Relaxed point defects in RuScCsC6N6 (F-43m)

Each is one defect in a periodic cell, named by the atoms that it adds and removes. Nearby atoms may have rearranged, and its site needn't be the most stable one. Unless it was free, the lattice is the bulk crystal's, which may come from another functional.

Ru in place of one Sc atom (C24Cs4N24Ru5Sc3, charge -1), loosely relaxed in r2SCAN:
60
Lattice="0 10.7076 0 -10.7076 0 0 0 0 10.7076" pbc="T T T"
N -5.355 2.177 0.002
C -5.356 3.351 0.003
C -3.353 5.351 0.004
N -2.18 5.351 0.004
C -5.356 7.353 -0.001
N -0.002 7.527 0.004
C -0.001 8.699 0.003
C -8.701 10.704 0.002
N -7.529 10.705 0.002
C -0.004 0.001 2.005
C -5.357 5.351 2.087
N 0 5.348 2.178
N -5.353 10.7 2.177
Cs -7.842 2.864 2.867
Cs -2.866 7.837 2.865
N -0.004 0.001 3.177
N -5.356 5.351 3.263
C 0 5.348 3.351
C -5.353 10.701 3.35
Ru -5.353 0.005 5.35
Ru -5.35 5.359 5.349
N -0.002 8.527 5.35
C -5.357 2.094 5.354
N -0.001 2.178 5.358
N -5.357 3.269 5.354
C -0.002 3.351 5.357
C -8.616 5.348 5.356
N -7.44 5.348 5.356
N -3.263 5.349 5.351
C -2.087 5.349 5.351
Ru -10.703 5.353 5.351
N -5.356 7.446 5.357
C -0.002 7.354 5.351
C -5.356 8.622 5.356
N -8.528 10.705 5.35
C -7.355 10.704 5.35
C -3.353 10.703 5.357
N -2.179 10.703 5.357
Sc 0.001 10.706 5.352
N -5.355 5.346 7.438
C -0.004 5.355 7.354
C -5.358 10.705 7.352
N -10.706 10.701 7.528
Cs -2.867 2.863 7.835
Cs -7.84 7.839 7.837
N -0.004 5.355 8.527
N -5.358 10.706 8.525
C -5.355 5.346 8.615
C -10.706 10.701 8.7
Ru 0 -0.001 10.705
C -0.002 2.005 10.704
N -0.001 3.177 10.704
N -8.528 5.352 10.705
C -7.355 5.351 10.706
Ru -5.353 5.353 10.702
Sc 0 5.352 10.707
N -5.355 8.526 10.705
Sc -5.354 10.706 10.705
N -3.179 10.705 10.704
C -2.007 10.705 10.704

C in place of one N atom (C25Cs4N23Ru4Sc4, charge -1), loosely relaxed in r2SCAN:
60
Lattice="0 10.7076 0 -10.7076 0 0 0 0 10.7076" pbc="T T T"
N -5.311 2.188 0.003
C -5.327 3.357 0.006
N -8.513 5.348 -0.001
Sc -10.682 5.352 0.001
C -3.331 5.355 0.003
N -2.159 5.354 0.004
N -0.01 7.532 0.008
C -0.053 8.706 0.007
N -3.255 10.705 0.003
C -2.084 10.703 0.004
C -0.054 0 1.997
C -5.344 5.355 2.006
N -10.697 5.353 2.173
N -5.307 10.704 2.186
Cs -8.035 2.367 2.349
Cs -2.708 8.198 2.506
N -0.013 0 3.172
N -5.343 5.359 3.178
C -10.695 5.352 3.345
C -5.322 -0.001 3.356
N -10.7 8.529 5.349
Ru -5.335 10.703 5.35
N -8.515 0 5.358
C -7.343 0.001 5.356
C -3.332 0.002 5.355
N -2.16 0.001 5.355
C -5.336 2.006 5.352
N -10.704 2.169 5.36
N -5.335 3.177 5.357
C -10.701 3.341 5.358
Ru -10.696 5.344 5.355
C -8.689 5.357 5.356
N -7.518 5.357 5.357
Sc -5.355 5.351 5.354
N -3.169 5.356 5.351
C -1.997 5.356 5.352
C -10.698 7.357 5.351
N -5.339 7.526 5.355
C -5.34 8.698 5.359
Sc -10.681 10.704 5.352
C -5.327 0.002 7.349
C -10.704 5.359 7.364
N -0.01 0 7.533
N -5.33 5.345 7.527
Cs -2.708 2.506 8.201
Cs -8.033 8.353 8.34
N -5.31 0.005 8.518
N 0 5.356 8.536
C -0.052 0 8.707
C -5.333 5.35 8.699
C -8.786 0.003 10.705
C -7.55 0.005 10.701
C -0.053 1.995 10.702
N -0.01 3.17 10.701
C -7.341 5.35 10.706
Ru -5.332 5.354 10.705
C -5.326 7.351 10.704
N -5.312 8.52 10.704
Sc -5.409 10.703 10.706
Ru -0.096 10.703 10.704
